Relaxed structures from a DFT study of the reaction BCl2* → BCl* + Cl* (decomposition of an adsorbed fragment; the group's Cl moves to a surface Si atom that is two bonds from its site, and its B atom bonds to a surface Ge atom that is two bonds from its site) at the two atoms of one dimer (Si-BCl2 and Si-Cl) on otherwise clean Si0.5Ge0.5(001)-2×1, strained to the lattice of Si (−2.0%)

They can include metastable forms and reference structures, such as a clean host or a free molecule. Learned potentials proposed many of the starting structures, and made any amorphous part.

A slab (BCl3Ge55H32Si57), relaxed in r2SCAN+rVV10 with the first 64 atoms held:
148
Lattice="15.3748 0 0 0 15.3748 0 0 0 25" pbc="T T F"
H 1.922 0.803 6.033
H 5.766 0.766 6
H 9.609 0.803 6.033
H 13.453 0.766 6
H 1.922 3.04 6.033
H 9.609 3.04 6.033
H 5.766 3.078 6
H 13.453 3.078 6
H 1.922 4.647 6.033
H 5.766 4.647 6.033
H 9.609 4.61 6
H 13.453 4.61 6
H 1.922 6.884 6.033
H 5.766 6.884 6.033
H 9.609 6.921 6
H 13.453 6.921 6
H 1.922 8.453 6
H 5.766 8.453 6
H 9.609 8.453 6
H 13.453 8.491 6.033
H 13.453 10.728 6.033
H 1.922 10.765 6
H 5.766 10.765 6
H 9.609 10.765 6
H 1.922 12.335 6.033
H 5.766 12.335 6.033
H 9.609 12.297 6
H 13.453 12.335 6.033
H 1.922 14.571 6.033
H 5.766 14.571 6.033
H 9.609 14.609 6
H 13.453 14.571 6.033
Si 1.922 1.922 7.018
Ge 5.766 1.922 7.018
Si 9.609 1.922 7.018
Ge 13.453 1.922 7.018
Si 1.922 5.766 7.018
Si 5.766 5.766 7.018
Ge 9.609 5.766 7.018
Ge 13.453 5.766 7.018
Ge 1.922 9.609 7.018
Ge 5.766 9.609 7.018
Ge 9.609 9.609 7.018
Si 13.453 9.609 7.018
Si 1.922 13.453 7.018
Si 5.766 13.453 7.018
Ge 9.609 13.453 7.018
Si 13.453 13.453 7.018
Si 0 1.922 8.424
Ge 3.844 1.922 8.424
Si 7.687 1.922 8.424
Ge 11.531 1.922 8.424
Ge 0 5.766 8.424
Si 3.844 5.766 8.424
Ge 7.687 5.766 8.424
Ge 11.531 5.766 8.424
Ge 0 9.609 8.424
Si 3.844 9.609 8.424
Si 7.687 9.609 8.424
Si 11.531 9.609 8.424
Ge 0 13.453 8.424
Ge 3.844 13.453 8.424
Si 7.687 13.453 8.424
Si 11.531 13.453 8.424
Si 7.666 0 9.791
Si 15.318 0.03 9.815
Ge 7.676 3.816 9.835
Si 11.603 3.845 9.831
Ge 15.33 3.815 9.845
Si 3.891 3.866 9.787
Ge 3.823 7.688 9.818
Ge 7.659 7.715 9.842
Ge 11.547 7.718 9.84
Si 15.345 7.687 9.825
Ge 3.878 11.504 9.834
Si 7.702 11.527 9.771
Si 11.564 11.532 9.778
Si 15.369 11.533 9.815
Ge 11.545 15.342 9.864
Ge 3.833 15.373 9.873
Si 1.848 0.029 11.148
Ge 1.977 3.813 11.145
Si 1.867 7.716 11.147
Si 1.908 11.511 11.12
Si 9.627 11.527 11.082
Ge 9.666 3.806 11.171
Si 9.6 7.723 11.16
Si 9.554 15.348 11.159
Si 13.466 0.008 11.303
Ge 5.746 3.836 11.311
Si 13.443 3.832 11.313
Ge 5.731 7.698 11.334
Ge 13.477 7.712 11.326
Ge 5.839 11.528 11.289
Ge 13.473 11.545 11.274
Ge 5.789 15.365 11.32
Si 1.922 1.895 12.526
Si 9.599 1.866 12.528
Ge 1.917 5.786 12.537
Ge 9.658 5.798 12.522
Si 1.909 9.63 12.472
Si 9.655 9.641 12.452
Ge 1.907 13.447 12.493
Si 9.592 13.409 12.462
Si 13.44 1.923 12.691
Si 13.488 9.642 12.746
Si 13.498 13.482 12.707
Ge 5.719 1.917 12.816
Ge 13.48 5.744 12.792
Ge 5.738 5.762 12.803
Ge 5.749 9.625 12.81
Ge 5.795 13.432 12.816
Ge 0.041 1.864 14.045
Si 0.102 9.544 14.006
Si 7.847 9.618 13.98
Si 3.677 9.707 14.041
Ge 11.461 9.697 14.024
Ge 11.472 13.32 13.984
Ge 7.787 1.766 14.124
Si 3.688 2.001 14.085
Ge 11.473 2.065 14.069
Ge 7.783 5.831 14.115
Si 0.094 5.908 14.122
Si 3.744 13.279 14.079
Si 7.844 13.529 14.078
Si 0.05 13.566 14.07
Ge 3.755 5.641 14.221
Ge 11.452 5.713 14.158
Si 2.799 7.702 14.822
Si 0.952 11.56 14.784
Si 8.788 11.56 14.841
Si 0.956 3.889 14.851
Ge 2.854 15.314 14.884
Ge 10.556 15.362 14.873
Ge 8.776 3.806 14.989
Si 10.888 7.748 15.263
Si 8.486 7.774 15.296
Si 0.572 7.763 15.522
Si 8.271 15.29 15.616
Si 11.071 3.85 15.663
Ge 3.226 11.491 15.668
Ge 11.064 11.531 15.698
Ge 0.474 15.367 15.693
Ge 3.216 3.747 15.756
B 7.513 8.11 17.012
Cl 11.624 7.835 17.203
Cl 6.03 7.247 17.372
Cl 8.06 9.36 18.102

A slab (BCl3Ge55H34Si57), relaxed in r2SCAN+rVV10 with the first 64 atoms held:
150
Lattice="15.3748 0 0 0 15.3748 0 0 0 25" pbc="T T F"
H 1.922 0.803 6.033
H 5.766 0.766 6
H 9.609 0.803 6.033
H 13.453 0.766 6
H 1.922 3.04 6.033
H 9.609 3.04 6.033
H 5.766 3.078 6
H 13.453 3.078 6
H 1.922 4.647 6.033
H 5.766 4.647 6.033
H 9.609 4.61 6
H 13.453 4.61 6
H 1.922 6.884 6.033
H 5.766 6.884 6.033
H 9.609 6.921 6
H 13.453 6.921 6
H 1.922 8.453 6
H 5.766 8.453 6
H 9.609 8.453 6
H 13.453 8.491 6.033
H 13.453 10.728 6.033
H 1.922 10.765 6
H 5.766 10.765 6
H 9.609 10.765 6
H 1.922 12.335 6.033
H 5.766 12.335 6.033
H 9.609 12.297 6
H 13.453 12.335 6.033
H 1.922 14.571 6.033
H 5.766 14.571 6.033
H 9.609 14.609 6
H 13.453 14.571 6.033
Si 1.922 1.922 7.018
Ge 5.766 1.922 7.018
Si 9.609 1.922 7.018
Ge 13.453 1.922 7.018
Si 1.922 5.766 7.018
Si 5.766 5.766 7.018
Ge 9.609 5.766 7.018
Ge 13.453 5.766 7.018
Ge 1.922 9.609 7.018
Ge 5.766 9.609 7.018
Ge 9.609 9.609 7.018
Si 13.453 9.609 7.018
Si 1.922 13.453 7.018
Si 5.766 13.453 7.018
Ge 9.609 13.453 7.018
Si 13.453 13.453 7.018
Si 0 1.922 8.424
Ge 3.844 1.922 8.424
Si 7.687 1.922 8.424
Ge 11.531 1.922 8.424
Ge 0 5.766 8.424
Si 3.844 5.766 8.424
Ge 7.687 5.766 8.424
Ge 11.531 5.766 8.424
Ge 0 9.609 8.424
Si 3.844 9.609 8.424
Si 7.687 9.609 8.424
Si 11.531 9.609 8.424
Ge 0 13.453 8.424
Ge 3.844 13.453 8.424
Si 7.687 13.453 8.424
Si 11.531 13.453 8.424
Si 7.669 0.004 9.805
Si 15.317 0.028 9.812
Ge 7.666 3.816 9.828
Si 11.618 3.835 9.808
Ge 15.341 3.81 9.837
Si 3.883 3.859 9.775
Ge 3.824 7.695 9.808
Ge 7.667 7.715 9.845
Ge 11.557 7.73 9.827
Si 15.363 7.691 9.812
Ge 3.886 11.499 9.846
Si 7.694 11.524 9.782
Si 11.534 11.524 9.796
Si 15.363 11.533 9.82
Ge 3.843 0.003 9.884
Ge 11.52 15.351 9.878
Si 1.847 0.023 11.146
Ge 1.979 3.807 11.144
Ge 9.681 3.772 11.12
Si 1.876 7.713 11.142
Si 1.906 11.509 11.122
Si 9.598 11.505 11.128
Si 9.537 0.005 11.211
Si 9.621 7.759 11.153
Ge 5.8 0.003 11.349
Si 13.458 0.004 11.291
Ge 5.725 3.817 11.295
Si 13.452 3.813 11.289
Ge 5.724 7.718 11.319
Ge 13.496 7.725 11.292
Ge 5.844 11.515 11.327
Ge 13.454 11.544 11.277
Ge 9.784 5.785 12.394
Si 1.909 1.889 12.523
Ge 1.95 5.783 12.53
Si 1.901 9.624 12.47
Si 9.557 9.616 12.54
Ge 1.902 13.445 12.499
Si 9.544 13.416 12.47
Si 9.527 1.924 12.584
Si 13.432 1.914 12.681
Ge 13.566 5.744 12.716
Ge 5.713 5.763 12.734
Si 13.493 9.633 12.738
Si 13.497 13.485 12.706
Ge 5.792 13.439 12.838
Ge 5.728 1.938 12.86
Ge 5.764 9.598 12.862
Ge 7.867 5.761 13.794
Ge 0.025 1.852 14.04
Ge 11.449 1.997 14.037
Ge 11.553 5.768 14.036
Si 0.099 9.533 14.008
Ge 11.453 9.599 13.998
Si 3.667 9.694 14.039
Ge 11.45 13.407 13.955
Si 3.668 1.992 14.083
Si 0.124 5.909 14.105
Si 3.737 13.268 14.089
Si 7.847 13.498 14.091
Si 0.042 13.564 14.076
Ge 3.778 5.625 14.226
Si 7.808 9.525 14.161
Ge 7.774 1.961 14.252
Si 0.945 3.877 14.83
Si 2.802 7.684 14.815
Si 0.944 11.555 14.781
Ge 10.45 -0.001 14.926
Ge 2.845 15.302 14.89
Si 10.875 7.666 15.241
Si 10.879 3.916 15.316
Si 8.505 7.548 15.334
Si 8.374 11.527 15.284
Ge 10.81 11.515 15.329
Ge 8.468 4.046 15.529
Si 0.575 7.752 15.526
Si 8.19 15.328 15.603
Ge 3.212 11.476 15.67
Ge 0.462 15.365 15.696
Ge 3.191 3.735 15.751
B 7.655 5.897 16.13
H 11.536 3.872 16.652
H 11.418 11.566 16.733
Cl 5.996 5.943 16.754
Cl 11.677 7.716 17.156
Cl 7.618 11.552 17.217

A slab (BCl3Ge55H32Si57), relaxed in r2SCAN+rVV10 with the first 64 atoms held:
148
Lattice="15.3748 0 0 0 15.3748 0 0 0 25" pbc="T T F"
H 1.922 0.803 6.033
H 5.766 0.766 6
H 9.609 0.803 6.033
H 13.453 0.766 6
H 1.922 3.04 6.033
H 9.609 3.04 6.033
H 5.766 3.078 6
H 13.453 3.078 6
H 1.922 4.647 6.033
H 5.766 4.647 6.033
H 9.609 4.61 6
H 13.453 4.61 6
H 1.922 6.884 6.033
H 5.766 6.884 6.033
H 9.609 6.921 6
H 13.453 6.921 6
H 1.922 8.453 6
H 5.766 8.453 6
H 9.609 8.453 6
H 13.453 8.491 6.033
H 13.453 10.728 6.033
H 1.922 10.765 6
H 5.766 10.765 6
H 9.609 10.765 6
H 1.922 12.335 6.033
H 5.766 12.335 6.033
H 9.609 12.297 6
H 13.453 12.335 6.033
H 1.922 14.571 6.033
H 5.766 14.571 6.033
H 9.609 14.609 6
H 13.453 14.571 6.033
Si 1.922 1.922 7.018
Ge 5.766 1.922 7.018
Si 9.609 1.922 7.018
Ge 13.453 1.922 7.018
Si 1.922 5.766 7.018
Si 5.766 5.766 7.018
Ge 9.609 5.766 7.018
Ge 13.453 5.766 7.018
Ge 1.922 9.609 7.018
Ge 5.766 9.609 7.018
Ge 9.609 9.609 7.018
Si 13.453 9.609 7.018
Si 1.922 13.453 7.018
Si 5.766 13.453 7.018
Ge 9.609 13.453 7.018
Si 13.453 13.453 7.018
Si 0 1.922 8.424
Ge 3.844 1.922 8.424
Si 7.687 1.922 8.424
Ge 11.531 1.922 8.424
Ge 0 5.766 8.424
Si 3.844 5.766 8.424
Ge 7.687 5.766 8.424
Ge 11.531 5.766 8.424
Ge 0 9.609 8.424
Si 3.844 9.609 8.424
Si 7.687 9.609 8.424
Si 11.531 9.609 8.424
Ge 0 13.453 8.424
Ge 3.844 13.453 8.424
Si 7.687 13.453 8.424
Si 11.531 13.453 8.424
Si 7.668 0.003 9.803
Si 15.317 0.028 9.811
Ge 7.669 3.816 9.832
Si 11.617 3.834 9.809
Ge 15.342 3.81 9.836
Si 3.884 3.859 9.776
Ge 3.822 7.695 9.804
Ge 7.666 7.715 9.845
Ge 11.556 7.731 9.828
Si 15.363 7.69 9.811
Ge 3.887 11.499 9.847
Si 7.696 11.524 9.785
Si 11.534 11.524 9.797
Si 15.363 11.532 9.819
Ge 3.842 0.003 9.883
Ge 11.517 15.351 9.879
Si 1.847 0.024 11.146
Ge 1.98 3.807 11.144
Ge 9.683 3.767 11.128
Si 1.876 7.713 11.141
Si 1.906 11.509 11.122
Si 9.6 11.507 11.135
Si 9.533 0.002 11.212
Si 9.622 7.764 11.156
Ge 5.797 0.004 11.346
Si 13.458 0.003 11.289
Ge 5.726 3.817 11.296
Si 13.453 3.813 11.287
Ge 5.719 7.72 11.315
Ge 13.495 7.724 11.29
Ge 5.844 11.515 11.329
Ge 13.456 11.544 11.275
Ge 9.783 5.784 12.395
Si 1.91 1.889 12.523
Ge 1.951 5.784 12.529
Si 1.902 9.623 12.47
Si 9.554 9.623 12.549
Ge 1.901 13.446 12.498
Si 9.536 13.414 12.481
Si 9.521 1.919 12.591
Si 13.439 1.914 12.678
Ge 13.571 5.743 12.714
Ge 5.708 5.766 12.73
Si 13.496 9.632 12.736
Si 13.498 13.484 12.703
Ge 5.787 13.442 12.837
Ge 5.728 1.936 12.861
Ge 5.761 9.594 12.861
Ge 7.86 5.774 13.792
Ge 0.027 1.851 14.04
Ge 11.461 1.991 14.037
Ge 11.564 5.769 14.042
Si 0.101 9.531 14.007
Ge 11.465 9.597 14.004
Si 3.666 9.695 14.04
Ge 11.458 13.395 13.959
Si 3.668 1.992 14.084
Si 0.126 5.91 14.104
Si 3.734 13.269 14.088
Si 7.836 13.506 14.095
Si 0.042 13.564 14.075
Ge 3.778 5.627 14.226
Si 7.802 9.521 14.162
Ge 7.768 1.946 14.258
Si 0.946 3.877 14.83
Si 2.798 7.685 14.815
Si 0.941 11.554 14.781
Ge 2.844 15.303 14.892
Ge 10.457 15.367 14.916
Si 10.878 7.666 15.245
Si 10.854 3.909 15.276
Si 8.508 7.551 15.339
Si 8.344 11.528 15.279
Ge 10.803 11.512 15.351
Ge 8.455 4.043 15.527
Si 0.571 7.752 15.53
Si 8.195 15.323 15.616
Ge 3.21 11.477 15.67
Ge 0.46 15.364 15.697
Ge 3.192 3.736 15.751
B 7.651 5.898 16.121
Cl 5.993 5.947 16.75
Cl 11.677 7.715 17.16
Cl 7.553 11.546 17.198

A slab (BCl3Ge55H32Si57), relaxed in r2SCAN+rVV10 with the first 64 atoms held:
148
Lattice="15.3748 0 0 0 15.3748 0 0 0 25" pbc="T T F"
H 1.922 0.803 6.033
H 5.766 0.766 6
H 9.609 0.803 6.033
H 13.453 0.766 6
H 1.922 3.04 6.033
H 9.609 3.04 6.033
H 5.766 3.078 6
H 13.453 3.078 6
H 1.922 4.647 6.033
H 5.766 4.647 6.033
H 9.609 4.61 6
H 13.453 4.61 6
H 1.922 6.884 6.033
H 5.766 6.884 6.033
H 9.609 6.921 6
H 13.453 6.921 6
H 1.922 8.453 6
H 5.766 8.453 6
H 9.609 8.453 6
H 13.453 8.491 6.033
H 13.453 10.728 6.033
H 1.922 10.765 6
H 5.766 10.765 6
H 9.609 10.765 6
H 1.922 12.335 6.033
H 5.766 12.335 6.033
H 9.609 12.297 6
H 13.453 12.335 6.033
H 1.922 14.571 6.033
H 5.766 14.571 6.033
H 9.609 14.609 6
H 13.453 14.571 6.033
Si 1.922 1.922 7.018
Ge 5.766 1.922 7.018
Si 9.609 1.922 7.018
Ge 13.453 1.922 7.018
Si 1.922 5.766 7.018
Si 5.766 5.766 7.018
Ge 9.609 5.766 7.018
Ge 13.453 5.766 7.018
Ge 1.922 9.609 7.018
Ge 5.766 9.609 7.018
Ge 9.609 9.609 7.018
Si 13.453 9.609 7.018
Si 1.922 13.453 7.018
Si 5.766 13.453 7.018
Ge 9.609 13.453 7.018
Si 13.453 13.453 7.018
Si 0 1.922 8.424
Ge 3.844 1.922 8.424
Si 7.687 1.922 8.424
Ge 11.531 1.922 8.424
Ge 0 5.766 8.424
Si 3.844 5.766 8.424
Ge 7.687 5.766 8.424
Ge 11.531 5.766 8.424
Ge 0 9.609 8.424
Si 3.844 9.609 8.424
Si 7.687 9.609 8.424
Si 11.531 9.609 8.424
Ge 0 13.453 8.424
Ge 3.844 13.453 8.424
Si 7.687 13.453 8.424
Si 11.531 13.453 8.424
Si 15.321 0.028 9.808
Ge 15.334 3.819 9.838
Si 3.893 3.874 9.79
Ge 3.829 7.681 9.814
Ge 11.56 7.707 9.829
Si 15.359 7.685 9.815
Si -0.001 11.534 9.804
Ge 3.859 11.508 9.818
Si 7.694 11.537 9.773
Si 11.566 11.545 9.772
Si 7.672 15.373 9.801
Ge 7.663 3.812 9.853
Si 11.576 3.843 9.854
Ge 7.669 7.713 9.851
Ge 11.528 15.337 9.873
Ge 3.846 15.369 9.883
Si 1.85 0.029 11.143
Ge 1.976 3.819 11.146
Si 1.875 7.716 11.142
Si 1.903 11.512 11.119
Si 9.629 11.543 11.073
Ge 9.634 3.842 11.233
Si 9.626 7.698 11.153
Si 9.543 15.321 11.2
Si 13.463 0.006 11.285
Ge 5.735 3.872 11.337
Si 13.444 3.852 11.294
Ge 5.73 7.671 11.33
Ge 13.493 7.714 11.298
Ge 5.805 11.52 11.259
Ge 13.482 11.543 11.251
Ge 5.807 15.35 11.347
Si 9.72 9.642 12.382
Si 1.916 1.896 12.519
Ge 1.911 5.791 12.542
Si 1.919 9.629 12.467
Si 9.526 13.399 12.548
Ge 1.887 13.45 12.489
Si 9.577 1.832 12.575
Si 13.478 1.938 12.645
Ge 9.573 5.832 12.607
Si 13.51 9.638 12.708
Si 13.499 13.476 12.68
Ge 5.688 1.928 12.807
Ge 13.486 5.76 12.775
Ge 5.724 9.619 12.757
Ge 5.76 13.388 12.835
Ge 5.79 5.787 12.877
Si 7.88 9.618 13.755
Ge 0.045 1.885 14.036
Ge 11.524 2.107 14.002
Si 0.103 9.55 13.981
Si 3.682 9.709 14.04
Ge 11.496 9.75 13.961
Ge 11.491 13.268 13.965
Si 3.669 2.004 14.087
Ge 11.461 5.827 14.129
Si 0.085 5.935 14.128
Si 3.707 13.259 14.087
Si 0.027 13.585 14.06
Ge 7.723 2.03 14.153
Ge 3.755 5.643 14.218
Si 7.755 13.161 14.184
Ge 7.798 5.804 14.3
Si 0.945 3.915 14.849
Si 2.795 7.705 14.817
Si 0.918 11.576 14.757
Ge 10.789 15.37 14.836
Ge 2.845 15.31 14.877
Si 8.42 15.286 14.893
Si 10.867 7.846 15.222
Si 8.491 7.924 15.309
Si 8.605 11.263 15.34
Si 10.765 3.917 15.359
Si 0.567 7.789 15.526
Ge 0.459 0.009 15.683
Ge 3.172 11.48 15.668
Ge 11.066 11.491 15.672
Ge 3.201 3.755 15.754
Ge 8.313 3.854 15.782
B 7.666 9.619 16.049
Cl 5.988 9.603 16.643
Cl 11.65 7.941 17.145
Cl 11.793 3.758 17.165

A slab (BCl3Ge55H32Si57), relaxed in r2SCAN+rVV10 with the first 64 atoms held:
148
Lattice="15.3748 0 0 0 15.3748 0 0 0 25" pbc="T T F"
H 1.922 0.803 6.033
H 5.766 0.766 6
H 9.609 0.803 6.033
H 13.453 0.766 6
H 1.922 3.04 6.033
H 9.609 3.04 6.033
H 5.766 3.078 6
H 13.453 3.078 6
H 1.922 4.647 6.033
H 5.766 4.647 6.033
H 9.609 4.61 6
H 13.453 4.61 6
H 1.922 6.884 6.033
H 5.766 6.884 6.033
H 9.609 6.921 6
H 13.453 6.921 6
H 1.922 8.453 6
H 5.766 8.453 6
H 9.609 8.453 6
H 13.453 8.491 6.033
H 13.453 10.728 6.033
H 1.922 10.765 6
H 5.766 10.765 6
H 9.609 10.765 6
H 1.922 12.335 6.033
H 5.766 12.335 6.033
H 9.609 12.297 6
H 13.453 12.335 6.033
H 1.922 14.571 6.033
H 5.766 14.571 6.033
H 9.609 14.609 6
H 13.453 14.571 6.033
Si 1.922 1.922 7.018
Ge 5.766 1.922 7.018
Si 9.609 1.922 7.018
Ge 13.453 1.922 7.018
Si 1.922 5.766 7.018
Si 5.766 5.766 7.018
Ge 9.609 5.766 7.018
Ge 13.453 5.766 7.018
Ge 1.922 9.609 7.018
Ge 5.766 9.609 7.018
Ge 9.609 9.609 7.018
Si 13.453 9.609 7.018
Si 1.922 13.453 7.018
Si 5.766 13.453 7.018
Ge 9.609 13.453 7.018
Si 13.453 13.453 7.018
Si 0 1.922 8.424
Ge 3.844 1.922 8.424
Si 7.687 1.922 8.424
Ge 11.531 1.922 8.424
Ge 0 5.766 8.424
Si 3.844 5.766 8.424
Ge 7.687 5.766 8.424
Ge 11.531 5.766 8.424
Ge 0 9.609 8.424
Si 3.844 9.609 8.424
Si 7.687 9.609 8.424
Si 11.531 9.609 8.424
Ge 0 13.453 8.424
Ge 3.844 13.453 8.424
Si 7.687 13.453 8.424
Si 11.531 13.453 8.424
Si 7.671 -0.001 9.808
Si 15.318 0.026 9.807
Ge 7.662 3.819 9.837
Ge 15.328 3.816 9.84
Si 3.894 3.872 9.794
Si 11.584 3.853 9.841
Ge 3.815 7.683 9.805
Ge 11.554 7.702 9.833
Si 15.358 7.686 9.813
Si 0.001 11.536 9.811
Ge 3.877 11.509 9.829
Si 7.702 11.53 9.771
Si 11.574 11.54 9.768
Ge 7.669 7.709 9.85
Ge 11.521 15.341 9.88
Ge 3.839 15.366 9.881
Si 1.846 0.022 11.145
Ge 1.973 3.813 11.143
Si 1.871 7.718 11.144
Si 1.913 11.513 11.119
Si 9.641 11.556 11.061
Ge 9.636 3.829 11.192
Si 9.619 7.714 11.168
Si 9.536 15.319 11.22
Ge 5.749 3.85 11.337
Si 13.437 3.836 11.302
Ge 5.717 7.701 11.308
Ge 13.493 7.723 11.295
Ge 5.829 11.542 11.282
Ge 13.481 11.555 11.261
Ge 5.795 15.329 11.342
Si 13.463 15.37 11.284
Si 9.734 9.657 12.388
Si 1.916 1.892 12.515
Si 9.594 1.889 12.542
Ge 1.909 5.785 12.535
Si 1.926 9.63 12.468
Ge 1.894 13.447 12.501
Si 9.536 13.374 12.538
Ge 9.6 5.8 12.6
Si 13.467 1.915 12.654
Si 13.514 9.643 12.711
Si 13.47 13.486 12.705
Ge 5.689 1.902 12.805
Ge 5.725 5.801 12.828
Ge 13.511 5.761 12.758
Ge 5.735 9.623 12.765
Ge 5.812 13.402 12.879
Si 7.895 9.647 13.761
Ge 0.043 1.88 14.034
Ge 11.509 1.944 14.02
Si 0.11 9.56 13.979
Si 3.689 9.716 14.044
Ge 11.507 9.74 13.976
Ge 11.461 13.24 13.998
Ge 7.744 1.771 14.119
Si 3.668 1.99 14.081
Ge 11.498 5.822 14.122
Si 0.092 5.939 14.132
Si 3.73 13.264 14.091
Si 0.019 13.592 14.063
Ge 3.735 5.647 14.224
Ge 7.714 6.008 14.245
Si 7.848 13.316 14.204
Si 0.944 3.911 14.843
Si 2.793 7.717 14.82
Si 0.919 11.589 14.759
Ge 2.839 15.3 14.884
Ge 10.543 15.282 14.871
Ge 8.458 3.864 15.121
Si 10.907 7.829 15.237
Si 10.892 3.852 15.284
Si 8.608 11.326 15.314
Si 8.537 7.994 15.361
Si 0.567 7.798 15.525
Si 8.266 15.253 15.549
Ge 0.457 0.01 15.689
Ge 3.175 11.488 15.669
Ge 11.062 11.467 15.714
Ge 3.202 3.743 15.751
B 7.67 9.697 16.047
Cl 5.994 9.643 16.645
Cl 11.525 3.741 17.25
Cl 11.703 7.891 17.152

A slab (BCl3Ge55H34Si57), relaxed in r2SCAN+rVV10 with the first 64 atoms held:
150
Lattice="15.3748 0 0 0 15.3748 0 0 0 25" pbc="T T F"
H 1.922 0.803 6.033
H 5.766 0.766 6
H 9.609 0.803 6.033
H 13.453 0.766 6
H 1.922 3.04 6.033
H 9.609 3.04 6.033
H 5.766 3.078 6
H 13.453 3.078 6
H 1.922 4.647 6.033
H 5.766 4.647 6.033
H 9.609 4.61 6
H 13.453 4.61 6
H 1.922 6.884 6.033
H 5.766 6.884 6.033
H 9.609 6.921 6
H 13.453 6.921 6
H 1.922 8.453 6
H 5.766 8.453 6
H 9.609 8.453 6
H 13.453 8.491 6.033
H 13.453 10.728 6.033
H 1.922 10.765 6
H 5.766 10.765 6
H 9.609 10.765 6
H 1.922 12.335 6.033
H 5.766 12.335 6.033
H 9.609 12.297 6
H 13.453 12.335 6.033
H 1.922 14.571 6.033
H 5.766 14.571 6.033
H 9.609 14.609 6
H 13.453 14.571 6.033
Si 1.922 1.922 7.018
Ge 5.766 1.922 7.018
Si 9.609 1.922 7.018
Ge 13.453 1.922 7.018
Si 1.922 5.766 7.018
Si 5.766 5.766 7.018
Ge 9.609 5.766 7.018
Ge 13.453 5.766 7.018
Ge 1.922 9.609 7.018
Ge 5.766 9.609 7.018
Ge 9.609 9.609 7.018
Si 13.453 9.609 7.018
Si 1.922 13.453 7.018
Si 5.766 13.453 7.018
Ge 9.609 13.453 7.018
Si 13.453 13.453 7.018
Si 0 1.922 8.424
Ge 3.844 1.922 8.424
Si 7.687 1.922 8.424
Ge 11.531 1.922 8.424
Ge 0 5.766 8.424
Si 3.844 5.766 8.424
Ge 7.687 5.766 8.424
Ge 11.531 5.766 8.424
Ge 0 9.609 8.424
Si 3.844 9.609 8.424
Si 7.687 9.609 8.424
Si 11.531 9.609 8.424
Ge 0 13.453 8.424
Ge 3.844 13.453 8.424
Si 7.687 13.453 8.424
Si 11.531 13.453 8.424
Si 15.319 0.028 9.81
Ge 7.661 3.82 9.839
Ge 15.325 3.815 9.846
Si 3.896 3.871 9.797
Si 11.577 3.853 9.842
Ge 3.828 7.681 9.809
Ge 7.671 7.711 9.847
Ge 11.556 7.707 9.829
Si 15.366 7.682 9.812
Si 0.002 11.538 9.81
Ge 3.875 11.51 9.827
Si 7.699 11.53 9.768
Si 11.569 11.54 9.765
Si 7.666 15.372 9.803
Ge 11.521 15.338 9.875
Ge 3.842 15.368 9.884
Si 1.847 0.028 11.146
Ge 1.973 3.814 11.146
Si 1.879 7.714 11.143
Si 1.911 11.515 11.121
Si 9.637 11.557 11.061
Ge 9.635 3.836 11.196
Si 9.623 7.691 11.16
Si 9.537 15.336 11.202
Si 13.459 0.008 11.284
Ge 5.748 3.846 11.344
Si 13.428 3.83 11.307
Ge 5.728 7.676 11.323
Ge 13.498 7.699 11.288
Ge 5.827 11.542 11.28
Ge 13.476 11.559 11.255
Ge 5.798 15.352 11.349
Si 9.714 9.644 12.364
Si 1.914 1.894 12.524
Si 9.545 1.886 12.524
Ge 1.91 5.788 12.54
Si 1.931 9.629 12.463
Si 9.516 13.386 12.516
Ge 1.894 13.45 12.499
Ge 9.569 5.818 12.598
Si 13.441 1.915 12.676
Si 13.558 9.634 12.679
Si 13.491 13.491 12.697
Ge 5.718 1.911 12.835
Ge 13.494 5.749 12.773
Ge 5.727 9.619 12.753
Ge 5.757 5.782 12.855
Ge 5.799 13.412 12.864
Si 7.882 9.621 13.759
Ge 11.535 9.598 13.898
Ge 0.033 1.878 14.04
Ge 11.446 1.97 14.007
Si 0.125 9.551 13.984
Si 3.689 9.707 14.041
Ge 11.451 13.4 13.958
Ge 7.79 1.833 14.142
Si 3.675 1.992 14.084
Ge 11.461 5.784 14.119
Si 0.089 5.933 14.13
Si 3.725 13.269 14.089
Si 0.027 13.594 14.073
Ge 3.746 5.636 14.226
Si 7.829 13.379 14.194
Ge 7.765 5.885 14.265
Si 2.799 7.704 14.819
Si 0.929 11.586 14.756
Si 0.941 3.906 14.85
Ge 2.843 15.307 14.891
Ge 10.442 15.355 14.929
Si 10.878 7.783 15.246
Si 10.83 3.847 15.329
Si 8.506 7.952 15.341
Si 8.454 11.341 15.309
Ge 10.867 11.454 15.272
Ge 8.4 3.826 15.436
Si 0.572 7.788 15.53
Si 8.179 15.284 15.61
Ge 0.459 0.014 15.695
Ge 3.183 11.484 15.664
Ge 3.196 3.74 15.755
B 7.667 9.638 16.076
Cl 5.989 9.583 16.668
H 11.506 11.47 16.665
H 7.937 3.766 16.897
Cl 11.695 7.932 17.147
Cl 11.713 3.73 17.201
